Relaxed structures from a DFT study of interstitial Ta in SiC (P63mc)

They can include metastable forms and reference structures, such as a clean host or a free molecule. Learned potentials proposed many of the starting structures, and made any amorphous part.

A periodic cell (C200Si200Ta, charge +3), relaxed in r2SCAN:
401
Lattice="15.3893 0 0 -7.6947 13.3275 0 0 0 20.1545" pbc="T T T"
C 9.226 5.228 1.84
C 10.747 7.958 1.832
C -2.954 10.734 1.781
C 6.062 10.709 1.84
C 9.186 10.66 1.832
C 6.159 0.005 1.882
C 12.297 0.007 1.881
C 7.688 2.649 1.882
C 1.535 2.663 1.889
C 4.613 2.66 1.887
C 10.771 2.651 1.881
C 13.846 2.663 1.887
C -0.005 5.33 1.889
C 3.074 5.329 1.888
C 6.152 5.326 1.887
C 12.304 5.328 1.888
C -1.553 7.999 1.888
C 1.532 7.997 1.887
C 4.61 7.997 1.887
C 7.687 7.993 1.88
Si -4.473 9.857 1.902
C 0.006 10.664 1.882
C 3.059 10.665 1.882
C -4.622 13.315 1.888
C 1.534 13.326 1.883
C 7.688 13.324 1.888
Si 9.193 6.919 2.381
Si 7.51 9.834 2.381
Si -0.004 1.785 2.52
Si 3.073 1.781 2.52
Si 6.151 1.773 2.517
Si 9.23 1.768 2.518
Si 12.308 1.776 2.517
Si -1.535 4.436 2.52
Si 1.536 4.441 2.521
Si 4.605 4.436 2.52
Si 7.664 4.4 2.516
Si 10.792 4.402 2.517
Si -3.062 7.089 2.525
Si 0.001 7.103 2.52
Si 3.065 7.102 2.52
Si 6.123 7.09 2.527
Si -1.508 9.772 2.515
Si 1.533 9.773 2.517
Si 4.563 9.769 2.516
Si 0.001 12.44 2.518
Si 3.067 12.441 2.518
Si -6.165 12.463 2.525
Si -3.065 12.468 2.515
Si 6.13 12.477 2.517
Ta 9.515 9.048 3.488
C -0.003 1.785 4.415
C 3.078 1.78 4.416
C 6.153 1.775 4.414
C 9.232 1.775 4.414
C 12.31 1.777 4.414
C -1.534 4.437 4.415
C 1.538 4.443 4.416
C 4.614 4.44 4.415
C 7.693 4.441 4.41
C 10.776 4.435 4.412
C -3.056 7.087 4.428
C 0.002 7.108 4.416
C 3.073 7.108 4.415
C 6.136 7.098 4.419
C 9.218 7.094 4.429
C -1.549 9.774 4.416
C 1.535 9.773 4.414
C 4.614 9.773 4.41
C 7.674 9.768 4.429
C -3.083 12.431 4.416
C -0.002 12.438 4.415
C 3.074 12.439 4.414
C 6.15 12.447 4.412
C -6.164 12.47 4.428
C -4.585 9.793 4.71
Si 6.165 0.004 5.049
Si 9.231 -0.001 5.044
Si 12.298 0.007 5.046
Si 1.538 2.671 5.046
Si 4.617 2.666 5.045
Si 7.694 2.655 5.045
Si 10.771 2.651 5.046
Si 13.847 2.664 5.045
Si 0.003 5.329 5.046
Si 3.075 5.33 5.045
Si 6.145 5.314 5.05
Si 1.539 7.997 5.045
Si 4.596 7.997 5.05
Si 0.008 10.669 5.049
Si 3.068 10.668 5.045
Si 3.09 0.023 5.056
Si 15.365 0.031 5.056
Si 9.237 5.286 5.051
Si 12.325 5.296 5.056
Si -1.514 7.997 5.056
Si 7.618 7.953 5.122
Si -3.011 10.702 5.13
Si 6.117 10.689 5.052
Si -4.508 7.875 5.222
Si -6.207 10.818 5.223
C 3.08 0.002 6.938
C 6.158 0.002 6.934
C 9.233 0 6.929
C 12.31 0.002 6.93
C 15.384 0.006 6.938
C -1.539 2.666 6.93
C 1.539 2.667 6.93
C 4.617 2.667 6.929
C 7.695 2.667 6.929
C 10.773 2.664 6.93
C 0 5.332 6.93
C 3.078 5.332 6.929
C 6.157 5.331 6.931
C 9.238 5.334 6.931
C 12.313 5.325 6.938
C -1.537 7.998 6.938
C 1.54 7.997 6.929
C 4.617 7.999 6.931
C 0.002 10.664 6.934
C 3.079 10.662 6.929
C 6.16 10.666 6.931
C 7.694 7.997 6.965
C 10.784 7.973 7.029
C -3.054 10.677 6.991
C 9.219 10.685 7.029
Si 1.538 0.897 7.573
Si 4.623 0.896 7.572
Si 7.698 0.891 7.567
Si 10.77 0.888 7.566
Si 13.843 0.896 7.571
Si 9.234 3.544 7.568
Si 12.314 3.545 7.571
Si 0 3.555 7.566
Si 3.078 3.556 7.565
Si 6.155 3.551 7.567
Si -1.533 6.215 7.573
Si 1.54 6.22 7.565
Si 4.614 6.218 7.567
Si 7.692 6.204 7.583
Si 10.78 6.18 7.615
Si -3.047 8.894 7.614
Si 0.008 8.887 7.572
Si 3.074 8.886 7.567
Si 6.141 8.891 7.583
Si 9.227 8.882 7.61
Si -4.595 11.574 7.614
Si -1.516 11.565 7.599
Si 1.542 11.553 7.567
Si 4.608 11.557 7.568
Si 7.664 11.578 7.615
C 1.538 0.889 9.461
C 4.618 0.89 9.46
C 7.696 0.891 9.457
C 10.772 0.889 9.456
C 13.849 0.891 9.459
C 0 3.555 9.456
C 3.078 3.555 9.456
C 6.156 3.555 9.456
C 9.233 3.554 9.456
C 12.312 3.552 9.459
C -1.539 6.22 9.461
C 1.539 6.22 9.456
C 4.617 6.221 9.456
C 7.696 6.217 9.465
C 10.773 6.209 9.485
C -3.072 8.887 9.485
C 0.001 8.886 9.46
C 3.078 8.886 9.456
C 6.154 8.889 9.465
C 9.233 8.886 9.48
C -4.612 11.556 9.485
C -1.529 11.557 9.478
C 1.541 11.552 9.457
C 4.616 11.551 9.456
C 7.685 11.557 9.485
Si -0.003 0.01 10.095
Si 3.079 0.01 10.095
Si 6.16 0.007 10.091
Si 9.234 0.001 10.082
Si 12.31 0.002 10.083
Si -1.538 2.667 10.085
Si 1.539 2.669 10.084
Si 4.616 2.668 10.083
Si 7.694 2.666 10.083
Si 10.773 2.664 10.083
Si -3.071 5.324 10.095
Si 0.003 5.33 10.084
Si 3.077 5.331 10.082
Si 6.152 5.329 10.086
Si 9.231 5.323 10.097
Si -4.613 7.993 10.101
Si -1.53 7.994 10.095
Si 1.54 7.995 10.083
Si 4.612 7.995 10.086
Si 7.689 7.994 10.095
Si -6.158 10.668 10.101
Si -3.068 10.668 10.103
Si 0.007 10.663 10.091
Si 3.077 10.662 10.083
Si 6.147 10.665 10.097
C -0.001 0.004 11.975
C 3.078 0.005 11.975
C 6.156 0.004 11.972
C 9.234 0.001 11.967
C 12.311 0.001 11.968
C -1.538 2.666 11.969
C 1.539 2.668 11.969
C 4.616 2.668 11.968
C 7.694 2.667 11.967
C 10.772 2.666 11.968
C -3.075 5.329 11.975
C 0.001 5.331 11.969
C 3.077 5.331 11.968
C 6.154 5.331 11.969
C 9.231 5.329 11.976
C -4.616 7.996 11.978
C -1.536 7.995 11.975
C 1.54 7.996 11.968
C 4.615 7.996 11.969
C 7.692 7.996 11.974
C -6.157 10.664 11.978
C -3.075 10.664 11.98
C 0.003 10.662 11.972
C 3.078 10.662 11.967
C 6.152 10.662 11.976
Si 0 1.782 12.601
Si 3.077 1.782 12.6
Si 6.155 1.781 12.597
Si 9.233 1.777 12.596
Si 12.312 1.778 12.597
Si -1.536 4.441 12.601
Si 1.539 4.443 12.599
Si 4.614 4.443 12.598
Si 7.691 4.441 12.599
Si 10.773 4.44 12.6
Si -3.074 7.106 12.601
Si 0.004 7.106 12.6
Si 3.077 7.107 12.598
Si 6.151 7.106 12.599
Si 9.232 7.106 12.601
Si -4.616 9.775 12.602
Si -1.535 9.773 12.601
Si 1.541 9.772 12.597
Si 4.613 9.772 12.599
Si 7.691 9.774 12.601
Si -6.156 12.444 12.601
Si -3.077 12.444 12.601
Si 0.001 12.441 12.598
Si 3.077 12.439 12.596
Si 6.154 12.442 12.6
C 0 1.78 14.493
C 3.077 1.781 14.493
C 6.154 1.781 14.489
C 9.232 1.778 14.491
C 12.312 1.778 14.49
C -1.537 4.442 14.493
C 1.539 4.443 14.494
C 4.614 4.443 14.493
C 7.691 4.442 14.492
C 10.772 4.442 14.492
C -3.076 7.107 14.493
C 0.002 7.106 14.493
C 3.077 7.107 14.493
C 6.152 7.106 14.492
C 9.231 7.107 14.492
C -4.617 9.774 14.493
C -1.537 9.773 14.492
C 1.541 9.771 14.489
C 4.614 9.772 14.492
C 7.692 9.773 14.492
C -6.157 12.442 14.493
C -3.078 12.442 14.492
C 0 12.44 14.49
C 3.077 12.439 14.491
C 6.155 12.44 14.492
Si -0.002 0.005 15.108
Si 3.077 0.005 15.107
Si 6.157 0.006 15.103
Si 9.233 0 15.109
Si 12.31 0.002 15.108
Si -1.539 2.666 15.112
Si 1.538 2.668 15.114
Si 4.616 2.667 15.112
Si 7.692 2.665 15.108
Si 10.773 2.664 15.108
Si -3.075 5.328 15.108
Si 0.001 5.33 15.114
Si 3.076 5.331 15.114
Si 6.152 5.329 15.11
Si 9.231 5.328 15.105
Si -4.616 7.995 15.102
Si -1.535 7.995 15.107
Si 1.539 7.996 15.112
Si 4.613 7.995 15.11
Si 7.69 7.994 15.103
Si -6.158 10.664 15.102
Si -3.075 10.664 15.102
Si 0.005 10.661 15.103
Si 3.076 10.661 15.108
Si 6.151 10.662 15.105
C -0.002 0.005 16.998
C 3.076 0.005 16.998
C 6.156 0.008 16.991
C 9.233 0 17
C 12.31 0.003 16.999
C -1.54 2.666 17.004
C 1.537 2.667 17.005
C 4.615 2.666 17.004
C 7.691 2.665 16.998
C 10.773 2.664 16.999
C -3.075 5.328 16.998
C 0 5.33 17.005
C 3.076 5.331 17.005
C 6.152 5.329 17.003
C 9.23 5.326 16.997
C -1.536 7.994 16.998
C 1.538 7.995 17.004
C 4.613 7.995 17.003
C 7.688 7.993 16.995
C 10.772 7.993 16.994
C -3.073 10.665 16.995
C 0.007 10.659 16.991
C 3.075 10.66 16.998
C 6.149 10.662 16.997
C 9.23 10.664 16.994
Si 1.537 0.892 17.626
Si 4.617 0.891 17.624
Si 7.695 0.89 17.622
Si 10.77 0.888 17.624
Si 13.847 0.891 17.626
Si 9.232 3.543 17.614
Si -0.001 3.554 17.631
Si 3.076 3.554 17.631
Si 6.153 3.552 17.627
Si 12.311 3.551 17.626
Si -1.538 6.217 17.625
Si 1.538 6.219 17.631
Si 4.612 6.218 17.628
Si 7.689 6.214 17.614
Si 10.774 6.208 17.603
Si -3.072 8.883 17.6
Si 0.001 8.885 17.624
Si 3.074 8.885 17.627
Si 6.148 8.884 17.614
Si 9.227 8.882 17.593
Si -4.616 11.558 17.6
Si -1.52 11.562 17.593
Si 1.54 11.552 17.622
Si 4.606 11.555 17.614
Si 7.685 11.559 17.603
C 1.536 0.888 19.528
C 4.616 0.887 19.527
C 7.696 0.89 19.523
C 10.769 0.887 19.523
C 13.847 0.889 19.528
C 9.231 3.536 19.511
C -0.003 3.553 19.531
C 3.075 3.553 19.531
C 6.153 3.552 19.529
C 12.309 3.552 19.528
C -1.542 6.219 19.528
C 1.536 6.219 19.531
C 4.614 6.219 19.53
C 7.691 6.213 19.523
C 10.771 6.202 19.504
C -3.073 8.887 19.505
C -0.003 8.886 19.527
C 3.074 8.885 19.529
C 6.148 8.887 19.523
C 9.222 8.879 19.497
C -4.613 11.555 19.505
C -1.5 11.574 19.479
C 1.54 11.552 19.523
C 4.599 11.559 19.511
C 7.678 11.559 19.504
Si -3.017 10.698 20.032
Si -0.005 0.008 20.14
Si 3.076 0.007 20.139
Si 6.162 0.01 20.139
Si 9.232 0 20.144
Si 12.304 0.005 20.141
Si -1.54 2.666 20.148
Si 1.536 2.668 20.149
Si 4.612 2.665 20.148
Si 7.689 2.659 20.141
Si 10.773 2.657 20.141
Si -3.074 5.323 20.14
Si 0 5.329 20.149
Si 3.073 5.329 20.15
Si 6.146 5.324 20.144
Si 9.23 5.298 20.09
Si -1.534 7.992 20.139
Si 1.536 7.994 20.148
Si 4.605 7.992 20.144
Si 7.683 7.991 20.101
Si 10.767 7.978 20.056
Si 0.011 10.663 20.138
Si 3.069 10.662 20.141
Si 6.125 10.676 20.09
Si 9.214 10.667 20.056

A periodic cell (C200Si200Ta, charge +2, net moment 1 μB), relaxed in r2SCAN:
401
Lattice="15.3893 0 0 -7.6947 13.3275 0 0 0 20.1545" pbc="T T T"
C 9.233 5.225 1.839
C 10.779 7.958 1.816
C -2.956 10.733 1.795
C 6.063 10.715 1.839
C 9.203 10.688 1.815
C 6.164 0.008 1.88
C 9.232 0 1.882
C 12.299 0.009 1.881
C 15.384 0.002 1.886
C 1.538 2.665 1.887
C 4.617 2.665 1.886
C 7.691 2.651 1.882
C 10.774 2.651 1.881
C 13.848 2.665 1.886
C -0.001 5.332 1.887
C 3.077 5.331 1.888
C 6.157 5.329 1.889
C 12.31 5.327 1.886
C -1.539 8.001 1.885
C 1.538 7.998 1.886
C 4.615 7.999 1.889
C 7.693 7.996 1.884
C 0.011 10.666 1.88
C 3.063 10.667 1.882
C -4.614 13.326 1.885
Si -4.47 9.859 1.995
Si 9.215 6.911 2.398
Si 7.514 9.857 2.398
Si -0.002 1.785 2.519
Si 3.078 1.784 2.519
Si 6.155 1.775 2.518
Si 9.232 1.77 2.518
Si 12.31 1.777 2.518
Si -1.533 4.438 2.519
Si 1.538 4.443 2.52
Si 4.61 4.439 2.52
Si 7.669 4.403 2.521
Si 10.796 4.403 2.52
Si -3.056 7.095 2.518
Si 0.005 7.105 2.519
Si 3.07 7.105 2.52
Si 6.135 7.097 2.53
Si -1.502 9.772 2.518
Si 1.536 9.775 2.518
Si 4.569 9.772 2.521
Si 0.004 12.442 2.517
Si 3.07 12.443 2.518
Si -6.156 12.465 2.518
Si -3.061 12.473 2.518
Si 6.133 12.48 2.52
Ta 9.412 8.989 3.44
C -0.003 1.782 4.414
C 3.078 1.779 4.414
C 6.154 1.774 4.414
C 9.232 1.774 4.414
C 12.31 1.777 4.413
C -1.536 4.439 4.414
C 1.538 4.443 4.415
C 4.612 4.438 4.415
C 7.693 4.435 4.414
C 10.775 4.432 4.413
C -3.06 7.092 4.417
C 0.001 7.108 4.414
C 3.071 7.108 4.415
C 6.129 7.093 4.421
C -1.544 9.777 4.414
C 1.535 9.774 4.414
C 4.609 9.776 4.414
C -3.078 12.434 4.414
C -0.001 12.439 4.414
C 3.074 12.44 4.414
C 6.148 12.447 4.413
C -6.161 12.463 4.417
C 9.206 7.063 4.471
C 7.641 9.773 4.471
C -4.59 9.79 4.697
Si 3.087 0.014 5.047
Si 6.162 0.001 5.046
Si 9.231 -0.001 5.043
Si 12.3 0.006 5.045
Si 15.373 0.019 5.049
Si 1.538 2.668 5.043
Si 4.616 2.664 5.043
Si 7.693 2.654 5.045
Si 10.772 2.654 5.045
Si 13.848 2.665 5.042
Si 0.001 5.33 5.043
Si 3.074 5.33 5.042
Si 6.146 5.313 5.048
Si 12.319 5.308 5.049
Si -1.523 7.999 5.047
Si 1.537 7.998 5.043
Si 4.595 7.998 5.048
Si 0.004 10.668 5.046
Si 3.067 10.667 5.045
Si 9.236 5.291 5.062
Si 7.611 7.949 5.126
Si -3.039 10.685 5.112
Si 6.122 10.685 5.062
Si -4.516 7.932 5.183
Si -6.162 10.782 5.183
C 3.078 0 6.933
C 6.156 0 6.932
C 9.232 0 6.929
C 12.308 0.001 6.93
C 15.384 0.003 6.934
C -1.54 2.665 6.928
C 1.538 2.666 6.928
C 4.616 2.665 6.928
C 7.693 2.663 6.93
C 10.771 2.663 6.93
C -0.001 5.331 6.928
C 3.077 5.331 6.928
C 6.155 5.328 6.932
C 9.234 5.322 6.942
C 12.311 5.325 6.934
C -1.54 7.998 6.933
C 1.537 7.997 6.928
C 4.614 7.999 6.932
C 0 10.663 6.932
C 3.075 10.663 6.93
C 6.148 10.668 6.942
C 7.687 7.993 6.972
C 10.78 7.971 7.012
C -3.058 10.674 6.982
C 9.215 10.682 7.012
Si 1.537 0.893 7.566
Si 4.619 0.891 7.566
Si 7.695 0.888 7.564
Si 10.769 0.887 7.564
Si 13.844 0.893 7.566
Si 6.154 3.55 7.565
Si 9.232 3.542 7.571
Si 12.312 3.547 7.566
Si -0.001 3.554 7.562
Si 3.077 3.554 7.562
Si -1.537 6.217 7.566
Si 1.538 6.22 7.562
Si 4.613 6.218 7.565
Si 7.692 6.203 7.584
Si 10.776 6.187 7.603
Si -3.059 8.891 7.601
Si 0.003 8.887 7.566
Si 3.073 8.887 7.565
Si 6.139 8.892 7.584
Si 9.229 8.883 7.598
Si -4.603 11.565 7.601
Si -1.524 11.56 7.59
Si 1.538 11.552 7.564
Si 4.605 11.556 7.571
Si 7.668 11.57 7.603
C 1.537 0.888 9.458
C 4.617 0.889 9.458
C 7.694 0.889 9.456
C 10.771 0.888 9.456
C 13.848 0.89 9.457
C -0.001 3.554 9.454
C 3.077 3.554 9.454
C 6.155 3.553 9.456
C 9.232 3.551 9.46
C 12.311 3.552 9.457
C -1.54 6.219 9.458
C 1.538 6.22 9.454
C 4.616 6.22 9.456
C 7.695 6.215 9.467
C 10.772 6.209 9.48
C -3.074 8.886 9.479
C 0 8.886 9.458
C 3.076 8.886 9.456
C 6.151 8.888 9.467
C 9.232 8.885 9.476
C -4.615 11.554 9.479
C -1.532 11.555 9.473
C 1.539 11.551 9.456
C 4.613 11.552 9.46
C 7.684 11.556 9.48
Si -0.004 0.008 10.09
Si 3.078 0.007 10.089
Si 6.158 0.004 10.087
Si 9.233 0 10.08
Si 12.309 0.002 10.082
Si -1.539 2.666 10.081
Si 1.538 2.668 10.08
Si 4.615 2.667 10.08
Si 7.693 2.664 10.082
Si 10.772 2.663 10.082
Si -3.074 5.325 10.09
Si 0.001 5.33 10.08
Si 3.076 5.331 10.079
Si 6.152 5.328 10.084
Si 9.231 5.323 10.094
Si -4.615 7.992 10.094
Si -1.534 7.994 10.089
Si 1.539 7.996 10.08
Si 4.612 7.996 10.084
Si 7.69 7.994 10.091
Si -6.159 10.667 10.094
Si -3.072 10.666 10.095
Si 0.004 10.663 10.087
Si 3.075 10.662 10.082
Si 6.147 10.665 10.094
C -0.001 0.004 11.972
C 3.077 0.004 11.972
C 6.156 0.003 11.97
C 9.233 0.001 11.966
C 12.311 0.001 11.967
C -1.539 2.666 11.967
C 1.539 2.667 11.966
C 4.616 2.667 11.966
C 7.694 2.666 11.967
C 10.773 2.665 11.967
C -3.075 5.329 11.972
C 0.001 5.331 11.966
C 3.077 5.331 11.966
C 6.153 5.33 11.969
C 9.232 5.329 11.975
C -4.617 7.995 11.975
C -1.536 7.995 11.972
C 1.539 7.996 11.966
C 4.615 7.996 11.969
C 7.692 7.996 11.973
C -6.157 10.664 11.975
C -3.076 10.664 11.976
C 0.002 10.661 11.97
C 3.077 10.662 11.967
C 6.152 10.663 11.975
Si 0 1.781 12.598
Si 3.077 1.781 12.597
Si 6.154 1.78 12.596
Si 9.233 1.777 12.595
Si 12.312 1.778 12.596
Si -1.536 4.442 12.598
Si 1.539 4.443 12.596
Si 4.614 4.443 12.597
Si 7.692 4.441 12.598
Si 10.773 4.441 12.598
Si -3.075 7.106 12.598
Si 0.003 7.106 12.597
Si 3.076 7.107 12.597
Si 6.152 7.107 12.598
Si 9.232 7.106 12.599
Si -4.616 9.774 12.599
Si -1.536 9.773 12.598
Si 1.54 9.772 12.596
Si 4.613 9.773 12.598
Si 7.692 9.774 12.599
Si -6.157 12.443 12.598
Si -3.077 12.443 12.598
Si 0.001 12.44 12.596
Si 3.077 12.439 12.595
Si 6.154 12.442 12.598
C 0.001 1.781 14.491
C 3.077 1.781 14.491
C 6.154 1.781 14.488
C 9.233 1.778 14.49
C 12.313 1.778 14.489
C -1.536 4.442 14.491
C 1.54 4.444 14.492
C 4.615 4.444 14.492
C 7.692 4.442 14.491
C 10.773 4.442 14.491
C -3.076 7.107 14.491
C 0.003 7.107 14.491
C 3.077 7.107 14.492
C 6.153 7.107 14.491
C 9.232 7.108 14.491
C -4.616 9.774 14.491
C -1.537 9.773 14.49
C 1.541 9.771 14.488
C 4.615 9.772 14.491
C 7.693 9.774 14.491
C -6.156 12.442 14.491
C -3.078 12.442 14.49
C 0 12.44 14.489
C 3.078 12.439 14.49
C 6.155 12.441 14.491
Si -0.001 0.005 15.107
Si 3.078 0.005 15.106
Si 6.157 0.005 15.104
Si 9.234 0.001 15.108
Si 12.311 0.002 15.108
Si -1.538 2.667 15.111
Si 1.539 2.668 15.112
Si 4.616 2.668 15.111
Si 7.693 2.665 15.108
Si 10.774 2.665 15.108
Si -3.074 5.329 15.107
Si 0.002 5.331 15.112
Si 3.077 5.331 15.113
Si 6.153 5.33 15.11
Si 9.232 5.329 15.105
Si -4.616 7.996 15.102
Si -1.535 7.995 15.106
Si 1.54 7.996 15.111
Si 4.614 7.996 15.11
Si 7.691 7.995 15.104
Si -6.157 10.665 15.102
Si -3.075 10.664 15.102
Si 0.004 10.661 15.104
Si 3.076 10.662 15.108
Si 6.152 10.663 15.105
C -0.001 0.006 16.996
C 3.078 0.007 16.995
C 6.157 0.008 16.991
C 9.234 0.001 16.999
C 12.311 0.003 16.997
C -1.538 2.667 17.002
C 1.539 2.668 17.004
C 4.617 2.668 17.003
C 7.692 2.665 16.997
C 10.775 2.664 16.997
C -3.073 5.328 16.996
C 0.002 5.331 17.004
C 3.078 5.332 17.005
C 6.154 5.331 17.002
C 9.232 5.327 16.996
C -4.615 7.995 16.993
C -1.533 7.994 16.995
C 1.54 7.996 17.003
C 4.615 7.996 17.002
C 7.691 7.995 16.995
C -6.157 10.666 16.993
C -3.072 10.666 16.992
C 0.007 10.661 16.991
C 3.076 10.661 16.997
C 6.151 10.663 16.996
Si 1.539 0.892 17.626
Si 4.619 0.892 17.624
Si 7.696 0.89 17.623
Si 10.772 0.889 17.624
Si 13.849 0.891 17.626
Si 9.233 3.545 17.614
Si 0.001 3.555 17.631
Si 3.078 3.555 17.631
Si 6.155 3.554 17.628
Si 12.313 3.552 17.626
Si -1.536 6.218 17.626
Si 1.54 6.22 17.631
Si 4.615 6.219 17.63
Si 7.692 6.217 17.617
Si 10.776 6.21 17.605
Si -3.069 8.884 17.602
Si 0.003 8.886 17.624
Si 3.077 8.886 17.628
Si 6.152 8.885 17.617
Si 9.231 8.884 17.6
Si -4.614 11.559 17.602
Si -1.522 11.561 17.598
Si 1.541 11.552 17.623
Si 4.608 11.556 17.614
Si 7.688 11.559 17.605
C 1.539 0.889 19.527
C 4.619 0.89 19.525
C 7.698 0.891 19.521
C 10.771 0.888 19.522
C 13.848 0.89 19.526
C 9.233 3.537 19.509
C 0 3.555 19.529
C 3.078 3.555 19.53
C 6.156 3.554 19.528
C 12.312 3.552 19.526
C -1.539 6.22 19.527
C 1.539 6.22 19.53
C 4.617 6.22 19.53
C 7.695 6.216 19.524
C 10.774 6.203 19.501
C -3.068 8.888 19.501
C 0.002 8.887 19.525
C 3.078 8.886 19.528
C 6.153 8.888 19.524
C 9.229 8.883 19.499
C -4.61 11.559 19.501
C -1.504 11.571 19.485
C 1.542 11.553 19.521
C 4.601 11.56 19.509
C 7.681 11.561 19.501
Si -3.026 10.692 20.046
Si -0.003 0.008 20.141
Si 3.08 0.008 20.139
Si 6.163 0.01 20.139
Si 9.234 0.001 20.145
Si 12.307 0.006 20.142
Si -1.538 2.667 20.148
Si 1.539 2.668 20.149
Si 4.616 2.667 20.149
Si 7.692 2.66 20.143
Si 10.775 2.659 20.142
Si -3.073 5.325 20.141
Si 0.002 5.331 20.149
Si 6.151 5.328 20.147
Si 9.235 5.302 20.093
Si -1.532 7.995 20.139
Si 1.539 7.996 20.149
Si 4.611 7.995 20.147
Si 7.693 7.996 20.113
Si 10.774 7.981 20.069
Si 0.012 10.664 20.139
Si 3.072 10.664 20.143
Si 6.13 10.678 20.093
Si 9.221 10.672 20.069
Si 3.076 5.331 20.151
